Relaxed structures: amorphous Fe70B20Co10

A learned potential made each cell by melting and quenching, and DFT then relaxed it at 0 K.

A cell of the glass, with its volume free (20 B, 10 Co and 70 Fe atoms), relaxed in r2SCAN:
100
Lattice="10.1516 0 0 0 10.1516 0 0 0 10.1516" pbc="T T T"
Fe 3.236 4.168 0.239
Co 6.693 10.127 0.191
B 4.819 0.411 0.393
Fe 5.004 8.217 0.37
Fe 2.943 9.623 0.411
Fe 5.634 3.867 0.466
Fe 0.004 6.689 0.543
Fe 2.573 6.802 0.543
B 1.575 2.82 0.554
Fe 9.548 3.329 0.765
Fe 9.11 8.851 0.893
Fe 3.507 1.822 0.981
Fe 0.713 0.847 1.202
Co 6.3 6.234 1.348
B 8.17 6.883 1.347
B 7.53 3.392 1.356
Fe 8.404 1.119 1.483
Fe 6.03 1.807 1.724
Co 1.145 4.75 1.743
Fe 1.211 8.682 1.928
B 3.25 8.377 2.017
Fe 3.838 5.291 2.232
Fe 7.162 8.759 2.189
B 4.535 3.266 2.324
Fe 4.823 9.828 2.295
Fe 8.672 4.992 2.371
Fe 2.511 3.062 2.715
Fe 6.25 4.411 2.746
Fe 4.868 7.384 2.771
Fe 0.207 2.599 2.893
Fe 9.472 7.363 2.879
Fe 2.366 0.466 3.045
B 4.183 1.627 2.992
Fe 1.809 6.634 2.994
Co 9.573 9.953 3.04
Fe 8.042 2.737 3.303
B 0.211 5.17 3.463
Fe 7.179 6.752 3.629
Fe 7.105 0.501 3.961
B 6.091 8.737 3.992
Co 5.664 2.514 4.126
B 3.548 6.317 4.085
Fe 3.049 8.4 4.137
B 1.362 2.119 4.464
Fe 1.888 4.598 4.543
Fe 4.576 0.135 4.554
Fe 4.538 4.603 4.575
Fe 0.594 8.441 4.657
Fe 3.344 2.28 4.847
Fe 8.312 8.732 4.832
Fe 9.603 1.172 4.933
Fe 9.284 6.132 4.898
Co 7.067 4.754 5
Fe 9.706 3.727 5.125
Co 5.265 7.161 5.148
Fe 2.05 0.064 5.41
B 5.988 1.214 5.736
Fe 7.519 2.579 5.671
B 7.891 0.459 6.048
Fe 3.145 6.505 6.081
Fe 6.091 9.325 6.12
Fe 7.409 6.814 6.335
B 9.547 7.67 6.338
Fe 1.376 1.911 6.511
Co 3.709 8.806 6.489
Fe 5.246 3.053 6.56
Fe 3.036 3.925 6.599
Fe 0.832 5.947 6.708
Fe 4.03 1.052 6.791
Fe 5.221 5.401 6.966
Fe 1.458 8.161 7.017
Fe 10.042 10 6.979
Fe 8.735 5.02 7.247
Fe 8.944 2.096 7.342
Fe 8.04 8.811 7.336
Fe 0.631 3.761 7.426
Fe 6.719 1.055 7.747
Fe 5.525 7.618 7.788
Co 2.234 0.166 8.055
Fe 6.772 3.901 8.172
B 6.988 6.042 8.237
Fe 2.878 5.491 8.332
Co 9.481 7.228 8.384
B 4.5 4.017 8.502
Fe 2.704 2.673 8.611
B 6.569 9.236 8.59
Fe 4.642 9.863 8.624
Fe 3.218 7.88 8.653
B 9.127 3.631 8.832
B 1.294 6.848 8.869
Fe 8.693 0.046 9.149
Fe 0.257 1.823 9.111
Fe 5.057 2.044 9.19
Fe 0.767 4.781 9.471
Fe 5.16 5.896 9.46
Fe 0.887 8.956 9.463
Fe 7.411 7.623 9.631
Fe 7.641 2.36 9.685
B 2.039 1.169 9.838
Fe 8.003 5.181 9.943

A cell of the glass, with its volume free (20 B, 10 Co and 70 Fe atoms), relaxed in r2SCAN:
100
Lattice="10.1617 0 0 0 10.1617 0 0 0 10.1617" pbc="T T T"
Fe 5.073 7.832 0.155
B 0.68 7.862 0.153
Fe 0.526 2.358 0.332
Fe 3.841 5.132 0.403
Fe 0.987 10.104 0.555
Fe 2.735 8.046 0.675
Fe 7.237 0.794 0.758
Co 9.358 6.614 0.793
Fe 4.651 2.09 0.852
Fe 6.164 3.841 1.04
Fe 8.413 2.832 1.174
Fe 1.503 6.151 1.184
B 7.738 5.272 1.263
Fe 2.201 3.756 1.561
Fe 7.623 8.647 1.658
Fe 5.083 9.951 1.673
Fe 9.747 4.59 1.893
Fe 5.885 6.197 1.886
Fe 2.534 1.414 2.024
Fe 9.168 0.59 2.12
B 4.68 8.039 2.246
Co 0.111 8.38 2.157
B 0.976 0.077 2.646
Co 3.559 6.458 2.637
Fe 2.817 9.219 2.645
Co 6.451 2.157 2.706
Fe 4.453 4.086 2.817
B 0.117 6.363 2.792
Fe 0.354 2.658 2.932
Fe 8.26 6.627 2.969
B 1.622 7.302 3.017
Fe 7.275 4.4 3.2
Fe 6.908 0.013 3.375
Fe 1.609 5.131 3.508
Fe 4.455 1.332 3.617
Fe 6.345 7.879 3.596
B 1.166 8.948 3.942
Fe 2.681 3.035 4.062
Fe 8.923 9.152 4.237
Fe 4.558 9.088 4.271
Co 0.382 0.802 4.375
Fe 8.264 2.245 4.405
B 3.444 5.313 4.427
Fe 9.567 4.894 4.507
Fe 5.496 5.746 4.702
Fe 0.124 7.219 4.702
Fe 2.71 7.51 4.742
B 6.327 1.286 4.82
Fe 2.637 0.325 4.886
Fe 5.581 3.163 4.886
Fe 0.489 2.9 5.4
Fe 7.728 7.173 5.411
B 3.955 4.216 5.734
Fe 7.513 4.522 5.656
Fe 1.884 4.704 5.861
Fe 7.094 9.657 5.877
Fe 4.858 0.538 6.146
Co 5.525 7.834 6.056
Fe 0.994 9.252 6.093
Fe 9.179 0.874 6.334
B 1.231 1.179 6.349
Fe 3.229 2.371 6.356
B 8.792 2.991 6.426
Co 3.726 6.118 6.391
B 9.328 6.358 6.394
Fe 6.912 2.054 6.718
Fe 1.21 6.86 6.769
Fe 3.323 8.481 6.814
Fe 9.211 8.497 7.087
Fe 5.552 4.189 7.203
Co 9.693 4.619 7.23
Fe 7.6 6 7.596
B 7.691 3.881 7.681
Fe 2.622 0.46 7.759
Fe 1.163 2.808 7.753
B 1.37 5.067 7.83
Fe 3.297 4.306 8.036
Fe 7.047 8.239 7.984
Fe 4.861 6.844 8.185
Fe 5.094 9.497 8.224
Fe 4.719 1.807 8.255
Fe 7.754 0.363 8.4
Fe 0.215 0.51 8.361
Fe 9.035 2.524 8.571
Co 9.875 6.69 8.639
Fe 1.377 8.664 8.589
Fe 2.48 6.537 8.9
B 3.462 8.456 8.902
Fe 6.693 2.648 9.191
B 4.756 3.564 9.408
Fe 6.033 5.212 9.377
Co 2.726 2.444 9.563
Fe 8.474 4.653 9.575
B 5.637 0.625 9.715
Fe 0.807 4.568 9.68
Fe 9.026 8.959 9.838
B 6.634 9.244 9.881
Fe 3.464 0.093 10.044
Fe 7.326 7.031 10.015
B 9.175 0.949 10.095

A cell of the glass, with its volume free (20 B, 10 Co and 70 Fe atoms), relaxed in r2SCAN:
100
Lattice="10.1606 0 0 0 10.1606 0 0 0 10.1606" pbc="T T T"
Fe 1.015 8.715 0.362
B 4.269 0.253 0.521
Fe 7.069 5.608 0.518
Fe 0.381 3.178 0.734
Fe 5.094 8.139 0.666
Fe 6.448 0.175 0.876
Fe 8.867 7.15 0.858
B 8.436 3.802 1.097
B 2.989 9.174 1.067
Fe 6.222 3.488 1.215
Fe 3.286 3.557 1.603
Fe 2.433 1.04 1.665
Fe 10.113 0.708 1.916
Fe 7.887 1.765 1.884
Co 2.101 5.401 1.865
Fe 5.03 5.794 1.852
B 0.618 7.197 1.921
Fe 4.887 1.743 1.994
B 9.731 8.722 1.958
Fe 9.992 5.153 2.094
B 6.931 6.896 2.144
Fe 3.11 7.468 2.221
Fe 7.648 8.876 2.221
Fe 4.47 9.575 2.467
B 9.109 3.31 2.677
Fe 7.582 4.922 2.653
Fe 1.527 9.064 2.79
Fe 1.024 2.869 2.989
B 3.069 2.406 3.357
Fe 8.793 6.959 3.392
Co 5.598 7.829 3.397
Fe 6.553 0.367 3.603
Fe 4.901 3.674 3.632
Fe 7.24 2.891 3.941
Fe 3.865 6.09 3.938
Fe 1.204 6.738 3.892
Co 9.335 1.72 4.006
Fe 9.518 9.402 4.078
Fe 1.57 0.832 4.241
Co 4.072 0.87 4.152
Fe 2.267 4.367 4.278
Fe 6.355 5.853 4.363
Fe 9.375 4.551 4.471
Fe 3.484 8.5 4.493
Fe 7.439 8.262 5.015
B 8.133 6.092 5.298
Fe 5.616 2.095 5.502
Fe 1.381 8.876 5.487
Fe 7.865 0.522 5.577
Fe 3.13 2.425 5.603
B 3.04 0.126 5.694
B 10.028 0.718 5.73
B 0.804 5.124 5.694
Fe 0.737 2.77 5.76
Fe 4.339 4.682 5.783
Fe 9.905 6.958 5.83
Fe 2.415 6.57 5.884
Fe 5.497 9.663 5.863
Co 5.056 7.007 6.025
Fe 8.603 2.704 6.082
Fe 6.737 4.219 6.125
Fe 9.544 9.083 6.741
Fe 2.25 4.224 6.869
Co 3.532 8.79 6.941
Fe 7.274 6.957 7.026
Co 1.493 0.591 7.111
Fe 8.899 5.032 7.053
Fe 4.051 1.065 7.338
B 5.441 5.251 7.452
Fe 7.379 9.365 7.533
Fe 6.707 1.807 7.578
B 5.563 8.24 7.599
B 2.366 2.394 7.805
Fe 4.463 3.35 7.803
Fe 0.823 5.729 7.806
Fe 9.138 1.012 7.882
Fe 3.481 5.989 7.92
B 8.349 3.24 8.005
Fe 1.631 7.951 7.994
Fe 0.301 3.075 8.199
Co 6.763 4.284 8.649
Fe 9.414 7.532 8.581
B 0.406 9.572 8.616
B 4.125 8.013 8.714
B 7.758 6.174 8.835
Fe 5.265 9.88 8.783
Co 5.622 6.59 8.907
B 7.271 0.47 9.143
Fe 2.834 9.709 9.241
Fe 2.22 4.14 9.382
Fe 9.157 4.78 9.518
Fe 7.19 8.228 9.586
Fe 0.892 1.175 9.663
Fe 3.324 1.973 9.738
Co 5.646 1.971 9.687
Fe 8.245 2.289 9.779
Fe 4.591 4.626 9.89
Fe 0.857 6.194 10.144
Fe 3.117 6.901 10.116
Fe 8.953 9.769 10.115

A cell of the glass, with its volume free (20 B, 10 Co and 70 Fe atoms), relaxed in r2SCAN:
100
Lattice="10.1652 0 0 0 10.1652 0 0 0 10.1652" pbc="T T T"
B 5.835 2.496 0.026
B 9.096 0.938 0.103
Fe 9.104 3.24 0.086
Fe 2.618 6.131 0.063
Fe 7.32 7.186 0.086
Fe 9.589 7.387 0.336
Fe 0.707 4.967 0.585
Co 4.153 2.245 1.024
B 3.928 0.204 1.134
Fe 1.773 0.479 1.1
Fe 4.308 4.585 1.093
Fe 5.461 8.783 1.078
Fe 8.428 5.302 1.17
Fe 1.474 8.046 1.307
Fe 7.314 1.256 1.392
Co 6.553 3.613 1.44
Fe 1.808 3.053 1.578
Fe 9.312 9.457 1.583
Fe 6.125 6.086 1.829
Fe 3.924 7.032 1.864
B 8.44 3.319 2.01
B 7.128 9.391 1.993
Fe 9.744 1.672 2.071
Fe 10.107 6.457 2.533
Fe 2.183 5.611 2.606
Fe 7.878 7.51 2.554
Fe 3.244 9.082 2.571
Fe 3.108 1.307 2.874
Co 5.483 0.484 3.007
Fe 10.082 3.99 3.141
Fe 5.205 2.992 3.228
Fe 7.529 4.753 3.312
Fe 0.945 10.048 3.328
B 1.203 2.19 3.42
B 1.539 7.721 3.362
Fe 7.692 2.295 3.599
Fe 4.692 5.365 3.603
Fe 5.623 8.225 3.611
Fe 7.968 10.06 3.734
Fe 2.872 3.583 3.809
Co 9.764 8.215 4.019
B 6.698 6.522 4.2
Fe 3.328 7.357 4.347
B 7.694 8.077 4.544
B 4.052 1.839 4.582
Fe 9.853 1.52 4.707
Fe 3.796 9.883 4.739
Fe 1.132 6.139 4.791
Fe 8.771 6.114 4.802
Fe 2.122 1.496 5.193
Fe 5.996 1.693 5.18
Fe 0.985 3.682 5.33
Co 6.327 4.782 5.346
B 5.216 6.588 5.264
Fe 8.618 3.64 5.373
Fe 1.489 8.874 5.429
Fe 6.304 9.522 5.604
Fe 3.341 5.491 5.8
Fe 4.25 3.348 5.989
Fe 8.969 9.153 5.978
Fe 8.077 1.232 6.273
Fe 6.948 7.347 6.349
Co 4.31 8.123 6.348
B 2.187 7.144 6.442
Co 10.025 7.02 6.594
Fe 3.953 1.05 6.746
Fe 0.82 0.753 7.033
Fe 6.697 3.176 7.072
Fe 8.025 5.329 7.066
Fe 5.312 5.619 7.341
Fe 2.081 2.888 7.403
Fe 1.271 5.254 7.448
B 7.453 9.371 7.394
Fe 9.602 2.943 7.483
B 0.228 8.91 7.524
Fe 2.413 9.019 7.629
Fe 6.125 0.707 7.679
B 3.404 4.536 7.68
Co 3.313 6.702 8.089
Fe 9.025 0.323 8.225
B 4.273 9.737 8.186
Co 8.583 7.912 8.274
B 6.91 6.561 8.373
Fe 5.833 8.426 8.369
Fe 4.723 2.956 8.499
B 8.109 3.834 8.49
Co 1.05 7.35 8.785
B 0.616 3.88 8.94
Fe 9.318 5.491 8.95
Fe 2.898 0.994 9.125
Fe 7.446 2.011 9.122
B 4.218 4.975 9.159
Fe 6.522 4.668 9.438
Fe 0.683 1.883 9.498
Fe 0.567 9.543 9.53
Fe 2.594 3.684 9.579
Fe 5.23 0.553 9.783
Fe 5.06 6.688 9.82
Fe 3.359 8.71 9.91
Fe 7.543 9.593 9.876
